Relaxed structures from a DFT study of an O vacancy near the interface of Al2O3 on 4H-SiC(0001)

They can include metastable forms and reference structures, such as a clean host or a free molecule. Learned potentials proposed many of the starting structures, and made any amorphous part.

A periodic cell (Al100C150H8O161Si150, charge +1, net moment 1 μB), relaxed in HSE06:
569
Lattice="10.6706 11.0892 0 -11.5242 11.0892 0 0.2194 0.2714 24.2736" pbc="T T T"
C -3.354 11.879 0.133
C 7.741 11.879 0.109
C -0.782 3.08 0.227
C -3.791 3.745 0.218
C -4.621 6.653 0.228
C 0.433 8.207 0.208
C -5.52 9.621 0.19
C 5.578 9.621 0.184
C -1.209 14.164 0.238
C -4.224 14.824 0.228
C -7.255 15.515 0.18
C 3.847 15.525 0.181
C -5.047 17.737 0.23
C -0.011 19.289 0.203
C 0.039 0.093 0.288
C -7.675 7.505 0.259
C 3.421 7.514 0.291
C -2.424 8.91 0.254
C -8.532 10.469 0.262
C 2.585 10.479 0.282
C -0.376 11.175 0.297
C -6.362 12.598 0.319
C 4.741 12.604 0.322
C -2.869 19.987 0.272
C 2.198 2.326 0.366
C 1.281 5.233 0.368
C -1.645 5.977 0.431
C 1.781 13.424 0.372
C 0.851 16.32 0.371
C -2.076 17.058 0.436
Si -2.5 2.515 0.791
Si -6.365 6.186 0.771
Si 4.728 6.183 0.772
Si -4.208 8.396 0.797
Si 6.878 8.393 0.808
Si -5.048 11.348 0.811
Si 6.051 11.349 0.804
Si -2.927 13.602 0.805
Si 5.174 14.356 0.849
Si 0.445 1.837 0.891
Si -3.373 5.446 0.908
Si 1.695 7.011 0.874
Si -7.188 9.201 0.896
Si 3.914 9.207 0.913
Si -10.244 9.893 0.879
Si 0.87 9.896 0.889
Si -2.102 10.675 0.865
Si 8.985 10.674 0.856
Si 0.028 12.924 0.891
Si -5.931 14.35 0.855
Si -3.804 16.529 0.912
Si 1.264 18.1 0.861
Si 2.622 4.047 1
Si -1.189 7.697 0.989
Si -8.049 12.152 0.977
Si 3.058 12.16 0.992
Si 2.201 15.141 1.004
Si -1.626 18.781 1
Si -0.4 4.738 1.059
Si -0.827 15.824 1.065
C -2.505 2.516 2.726
C -6.369 6.224 2.708
C 4.729 6.22 2.709
C -4.197 8.435 2.716
C 6.896 8.433 2.724
C -5.062 11.381 2.728
C 6.037 11.383 2.727
C -2.93 13.606 2.733
C 0.482 1.801 2.783
C 2.608 4.019 2.846
C -3.372 5.469 2.794
C 1.742 6.964 2.779
C -1.222 7.704 2.845
C -7.218 9.201 2.771
C 3.886 9.203 2.786
C -10.196 9.922 2.773
C 0.911 9.922 2.78
C -2.08 10.664 2.761
C 9.013 10.664 2.756
C -8.062 12.14 2.823
C 3.041 12.147 2.835
C 0.061 12.89 2.784
C -5.93 14.353 2.756
C 5.17 14.357 2.755
C -3.799 16.556 2.796
C 1.317 18.056 2.771
C -0.387 4.738 2.889
C 2.185 15.114 2.851
C -0.812 15.828 2.893
C -1.65 18.791 2.852
Si -1.238 1.299 3.396
Si -2.109 4.229 3.434
Si -5.086 4.995 3.39
Si 3.04 5.755 3.414
Si -2.943 7.201 3.409
Si -5.918 7.946 3.357
Si 5.178 7.944 3.365
Si -8.92 8.69 3.409
Si 2.182 8.688 3.413
Si -0.801 9.437 3.419
Si -3.786 10.158 3.379
Si 7.309 10.159 3.381
Si -6.761 10.906 3.409
Si 4.34 10.909 3.418
Si -9.778 11.643 3.417
Si 1.326 11.644 3.422
Si -1.659 12.388 3.397
Si -4.638 13.112 3.368
Si 6.459 13.114 3.368
Si -7.62 13.872 3.432
Si 3.481 13.878 3.439
Si -2.534 15.32 3.437
Si -5.514 16.081 3.391
Si 2.614 16.849 3.417
Si -3.371 18.289 3.414
Si -1.234 20.527 3.421
Si 0.903 3.508 3.463
Si 0.054 6.475 3.463
Si 0.48 14.598 3.465
Si -0.371 17.566 3.466
C -1.233 1.299 5.299
C 0.908 3.507 5.337
C -2.096 4.24 5.322
C -5.082 4.997 5.29
C 3.042 5.74 5.306
C 0.053 6.469 5.338
C -2.944 7.209 5.302
C -5.924 7.949 5.27
C 5.176 7.947 5.275
C -8.912 8.689 5.306
C 2.187 8.685 5.305
C -0.8 9.437 5.305
C -3.789 10.16 5.279
C 7.308 10.161 5.284
C -6.774 10.905 5.297
C 4.326 10.907 5.306
C -9.77 11.643 5.307
C 1.332 11.643 5.309
C -1.655 12.389 5.296
C -4.644 13.117 5.275
C 6.452 13.118 5.279
C -7.626 13.864 5.314
C 3.472 13.868 5.322
C 0.483 14.598 5.339
C -2.519 15.333 5.322
C -5.506 16.084 5.288
C 2.613 16.834 5.312
C -0.37 17.564 5.343
C -3.367 18.299 5.306
C -1.229 20.528 5.31
Si 0.475 1.783 5.937
Si 2.619 4.012 5.932
Si -0.382 4.739 5.945
Si -3.374 5.485 5.924
Si -6.349 6.233 5.926
Si 4.749 6.229 5.922
Si 1.762 6.963 5.941
Si -1.234 7.709 5.926
Si -4.223 8.441 5.919
Si 6.878 8.442 5.922
Si -7.2 9.181 5.921
Si 3.897 9.178 5.922
Si 0.909 9.916 5.93
Si -2.086 10.662 5.916
Si 9.009 10.664 5.924
Si -5.066 11.392 5.909
Si 6.032 11.394 5.92
Si -8.058 12.136 5.921
Si 3.041 12.137 5.927
Si 0.053 12.871 5.936
Si -2.945 13.61 5.924
Si 8.148 13.608 5.933
Si -5.913 14.358 5.914
Si 5.183 14.36 5.921
Si 2.191 15.104 5.94
Si -0.805 15.833 5.945
Si -3.797 16.574 5.924
Si -1.66 18.802 5.935
Si 0.479 21.008 5.933
Si 1.336 18.058 5.95
C 0.479 1.782 7.823
C 2.621 4.009 7.816
C -0.38 4.737 7.828
C -3.363 5.49 7.807
C 4.752 6.229 7.811
C 1.761 6.953 7.822
C -1.232 7.711 7.802
C -4.227 8.443 7.811
C 6.878 8.443 7.813
C -7.204 9.185 7.821
C 3.89 9.179 7.816
C 0.912 9.907 7.814
C -2.087 10.663 7.801
C 9.01 10.665 7.814
C -5.074 11.39 7.797
C 6.024 11.389 7.81
C -8.057 12.139 7.805
C 3.041 12.138 7.811
C 0.059 12.869 7.818
C -2.947 13.612 7.812
C 8.144 13.607 7.828
C -5.908 14.364 7.801
C 5.185 14.364 7.811
C 2.19 15.101 7.827
C -0.803 15.834 7.827
C -3.785 16.582 7.807
C 4.323 17.322 7.819
C 1.336 18.052 7.839
C -1.656 18.807 7.819
C 0.484 21.003 7.82
Si -0.817 3.006 8.444
Si -1.658 5.992 8.438
Si 3.465 7.453 8.447
Si 0.476 8.18 8.445
Si -2.518 8.937 8.435
Si -8.486 10.421 8.449
Si -0.37 11.136 8.43
Si -3.378 11.882 8.43
Si -6.343 12.636 8.413
Si 4.752 12.635 8.428
Si -9.331 13.374 8.436
Si 1.77 13.372 8.446
Si -1.234 14.098 8.427
Si -4.207 14.871 8.447
Si -7.192 15.59 8.432
Si 3.902 15.594 8.44
Si -2.081 17.084 8.445
Si -5.062 17.805 8.45
Si -0.799 22.23 8.439
Si 1.333 5.229 8.45
Si -4.635 6.715 8.457
Si 8.581 8.944 8.454
Si -5.497 9.673 8.463
Si 5.596 9.664 8.458
Si 2.612 10.418 8.451
Si 7.718 11.876 8.456
Si 6.885 14.871 8.459
Si 0.905 16.324 8.463
Si 3.044 18.552 8.459
Si 0.051 19.282 8.462
C -0.835 2.991 10.331
C -1.641 6.007 10.306
C -4.626 6.709 10.347
C 3.453 7.441 10.342
C 0.483 8.162 10.338
C -2.523 8.944 10.313
C 8.58 8.955 10.348
C -0.364 11.121 10.312
C -3.396 11.878 10.325
C -6.343 12.65 10.285
C 4.752 12.647 10.301
C -9.325 13.384 10.341
C -1.242 14.086 10.303
C -7.188 15.583 10.329
C 3.9 15.59 10.335
C -2.064 17.102 10.319
C -5.055 17.798 10.333
C -0.792 22.223 10.327
C 1.332 5.209 10.351
C 5.581 9.649 10.359
C -5.505 9.675 10.385
C -8.488 10.439 10.357
C 2.608 10.429 10.359
C 7.698 11.859 10.368
C 1.775 13.38 10.358
C -4.193 14.89 10.365
C 6.891 14.891 10.377
C 0.902 16.314 10.373
C 3.038 18.556 10.361
C 0.061 19.279 10.367
Si 0.482 1.78 10.904
Si 2.631 4.013 10.931
Si -0.403 4.738 10.927
Si 4.765 6.226 10.935
Si 3.87 9.159 10.947
Si 0.905 9.878 10.947
Si -2.09 10.66 10.9
Si 9.026 10.669 10.944
Si -8.036 12.172 10.932
Si 0.052 12.856 10.89
Si -2.95 13.597 10.871
Si 8.113 13.592 10.908
Si -5.895 14.362 10.908
Si 5.188 14.364 10.924
Si 2.198 15.106 10.944
Si -0.836 15.821 10.94
Si 4.34 17.319 10.945
Si -3.303 5.543 11.03
Si 1.753 6.92 10.96
Si -1.24 7.726 10.952
Si -4.215 8.428 10.998
Si 6.87 8.424 10.995
Si -7.215 9.195 10.963
Si -5.107 11.411 10.972
Si 5.964 11.374 10.982
Si 3.062 12.162 10.959
Si -3.739 16.636 11.02
Si 1.333 18.031 10.963
Si -1.661 18.819 10.97
Si 0.482 21.002 10.97
H 0.533 1.721 12.378
H 4.738 6.198 12.426
H 0.066 12.814 12.366
H 4.305 17.29 12.438
O -0.495 4.704 12.509
O -2.005 10.733 12.533
O -3.047 13.519 12.534
O -0.965 15.741 12.522
O 2.791 4.025 12.614
O 1.838 6.861 12.625
O -1.355 7.898 12.605
O -4.18 8.281 12.595
O 6.906 8.281 12.593
O 3.729 9.228 12.598
O -7.356 9.326 12.626
O 0.87 9.655 12.588
O 9.215 10.78 12.623
O 5.711 11.382 12.599
O -5.307 11.538 12.62
O -7.904 12.281 12.601
O 3.198 12.251 12.64
O 7.94 13.502 12.568
O -5.895 14.27 12.589
O 5.158 14.306 12.598
O 2.341 15.133 12.627
O 1.427 18.02 12.631
O -1.772 18.988 12.629
O 0.458 20.855 12.639
O -3.057 5.684 12.667
O -3.544 16.793 12.652
Al 4.208 10.796 13.441
Al -6.839 10.979 13.532
Al -7.486 14.006 13.512
Al -3.456 18.456 13.546
Al -1.763 4.214 13.621
Al -2.965 7.457 13.559
Al -4.579 13.356 13.65
Al 3.56 14.016 13.564
Al -2.171 15.144 13.65
Al 1.731 19.674 13.6
Al 1.986 8.464 13.669
Al -0.897 9.424 13.679
Al -1.921 12.109 13.744
Al -1.471 20.499 13.71
Al 8.998 12.233 13.761
Al 6.424 13.546 13.797
Al 2.542 5.405 13.925
Al 2.117 16.553 13.918
O -0.821 2.671 14.056
O -1.183 13.688 14.146
O -0.569 11.113 14.389
O -3.805 14.796 14.539
O -3.359 3.833 14.593
O -2.381 8.934 14.615
O 2.682 10.133 14.574
O -8.363 10.157 14.633
O -3.537 12.085 14.585
O 7.43 12.169 14.626
O -6.505 12.889 14.583
O -2.872 19.91 14.613
O 3.936 4.349 14.724
O 2.876 7.055 14.731
O 4.705 13.126 14.664
O 3.476 15.531 14.729
O 2.448 18.25 14.715
O 0.458 8.699 14.767
O -9.694 12.647 14.819
O -0.002 20.158 14.846
O 1.255 4.525 14.948
Al -10.081 10.931 14.921
Al 1.123 11.093 14.886
O 10.095 11.231 14.915
O 1.64 12.805 14.876
O 0.825 15.661 14.938
Al 0.632 2.798 15.021
O -1.322 5.284 15.019
O -1.795 16.279 15.044
O 5.085 10.48 15.096
Al 0.295 13.903 15.052
O -3.468 6.859 15.232
O -5.921 10.445 15.157
O -3.951 17.845 15.233
Al -3.111 5.193 15.727
Al -3.629 16.149 15.686
Al -4.389 11.176 15.778
Al 6.596 11.166 15.759
Al 0.137 5.485 15.976
Al -0.321 16.567 15.953
Al -7.261 9.606 16.062
Al 3.792 9.623 16.052
Al -2.933 8.408 16.221
Al 4.276 12.496 16.242
Al -3.444 19.399 16.21
Al -6.776 12.453 16.258
Al -7.082 15.471 16.41
Al 3.979 15.504 16.416
Al 2.85 7.157 16.49
O 0.495 18.013 16.504
Al 2.376 18.268 16.473
O -0.315 2.382 16.565
Al 0.379 8.6 16.589
O 0.602 10.689 16.611
O -0.524 13.473 16.641
Al -0.072 19.705 16.646
O 0.986 6.865 16.658
Al 10.092 11.724 16.697
O -5.287 15.439 16.729
O -6.615 8.009 16.839
O 2.292 8.875 16.81
O 7.276 9.92 16.79
O -10.548 10.803 16.79
O 5.752 15.499 16.763
O 4.524 8.036 16.859
O -8.833 8.915 16.878
O -3.718 10.028 16.913
O -5.113 12.48 16.862
O 5.937 12.466 16.904
O -7.636 11.116 17.03
O 3.444 11.134 16.992
O -7.448 13.853 17.143
O -1.845 19.568 17.112
O -1.382 8.469 17.159
O 3.597 13.884 17.152
O -2.162 5.153 17.293
O 3.267 5.519 17.255
O -2.696 16.038 17.287
O 2.766 16.644 17.257
O 0.365 4.647 17.595
Al -0.165 12.027 17.585
O -0.108 15.825 17.627
Al -1.077 3.576 17.749
O -3.82 7.473 17.707
Al -4.655 14.025 17.697
Al 6.337 14.07 17.695
Al -1.477 14.618 17.74
O -4.232 18.474 17.728
Al -9.163 10.483 17.834
Al 1.93 10.42 17.861
O 9.059 11.378 18.114
O -2.979 13.662 18.091
O 8.014 13.877 18.109
Al -5.485 7.776 18.205
Al 5.649 7.839 18.232
Al 1.87 5.16 18.381
Al -2.453 6.527 18.364
O 1.435 12.157 18.413
Al 1.434 16.238 18.434
Al -3.013 17.363 18.368
O 0.6 9.099 18.634
Al 7.329 10.416 18.592
O -1.404 11.201 18.559
Al -8.164 13.194 18.628
Al 2.85 13.196 18.602
O 0.094 20.016 18.639
Al -4.005 10.304 18.695
O -5.592 9.484 18.874
O 5.687 9.53 18.901
Al -1.647 19.813 18.93
Al -1.193 9.117 18.988
O 2.336 3.501 19.164
O -0.874 13.685 19.226
O 1.927 14.638 19.211
O -0.539 2.65 19.258
O 2.809 9.909 19.278
Al 8.632 12.665 19.344
O -5.404 14.51 19.347
O -1.746 18.091 19.348
O -1.275 7.276 19.431
O -8.556 10.123 19.41
Al -2.356 12.517 19.411
O 5.68 14.578 19.369
O -5.745 6.465 19.512
O 5.344 6.47 19.534
O -6.863 12.207 19.489
O 4.164 12.277 19.488
O -2.922 9.313 19.617
O 8.315 9.308 19.583
O -4.138 11.894 19.56
O 6.892 11.964 19.575
O 1.695 6.408 19.659
Al -6.858 10.384 19.718
Al 4.392 10.473 19.653
O 1.276 17.524 19.698
O -2.968 5.544 19.758
Al 1.787 8.433 19.844
O -3.475 16.473 19.798
Al 1.352 19.484 19.841
Al -4.622 5.132 19.951
Al -5.146 16.159 19.985
Al 0.951 2.852 20.101
Al 0.578 13.916 20.144
Al -5.567 13.076 20.447
Al 5.507 13.142 20.444
O -7.629 8.231 20.471
O 3.315 8.079 20.688
Al -1.659 6.311 20.924
Al -2.144 17.286 20.939
Al -6.683 6.932 21.046
O -0.904 9.7 20.955
O -10.035 12.434 20.973
Al 4.415 6.881 21.089
O 9.165 12.187 21.122
O 1.102 12.458 21.065
O -1.259 20.747 21.055
O 0.686 4.181 21.201
O -1.891 12.24 21.209
O 0.229 15.265 21.204
Al 1.518 5.813 21.415
Al -2.586 9.189 21.415
Al 8.533 9.185 21.414
O 4.509 10.303 21.428
Al 1.046 16.902 21.445
O 1.359 9.191 21.512
O -6.599 10.331 21.476
Al -0.349 11.335 21.507
Al 10.699 11.353 21.505
O 0.985 19.994 21.546
O 3.425 5.444 21.602
O -7.126 13.623 21.589
O 3.996 13.66 21.613
O 2.98 16.603 21.611
O -0.044 6.872 21.719
O -2.809 7.405 21.727
O -0.567 17.892 21.715
O -3.268 18.468 21.652
O -4.644 5.156 21.786
O -5.36 7.887 21.843
O -4.322 13.411 21.797
O 6.795 13.449 21.789
O -5.122 16.216 21.814
O 5.714 7.867 21.871
O 7.266 10.344 21.946
O -1.84 4.714 22.015
O -3.833 10.363 21.976
O -2.304 15.749 22.032
Al -8.075 9.336 22.065
Al 3.023 9.341 22.06
Al -8.572 12.531 22.105
Al 2.575 12.544 22.146
Al -3.25 12.025 22.394
Al 7.824 12.027 22.351
Al -3.431 3.972 22.526
Al 0.003 8.547 22.526
Al -5.343 9.595 22.505
Al 5.749 9.59 22.491
Al -3.898 15.025 22.541
Al -0.469 19.583 22.521
Al -4.213 6.79 22.572
Al -7.586 15.132 22.622
Al 3.517 15.177 22.618
Al -4.646 17.871 22.574
Al -0.252 4.23 22.747
Al -0.698 15.298 22.758
O -8.399 10.954 23.026
O 0.361 0.422 23.147
O -7.54 8.046 23.111
O -1.735 9.159 23.13
O 2.782 10.978 23.059
O -2.205 20.187 23.148
O 2.592 2.804 23.18
O 1.225 5.274 23.227
O 3.519 8.065 23.159
O -0.041 11.44 23.159
O 2.183 13.921 23.192
O 0.78 16.363 23.232
H -6.166 12.864 23.499
H 4.933 12.875 23.503
H -1.375 6.295 23.617
H -1.802 17.378 23.621
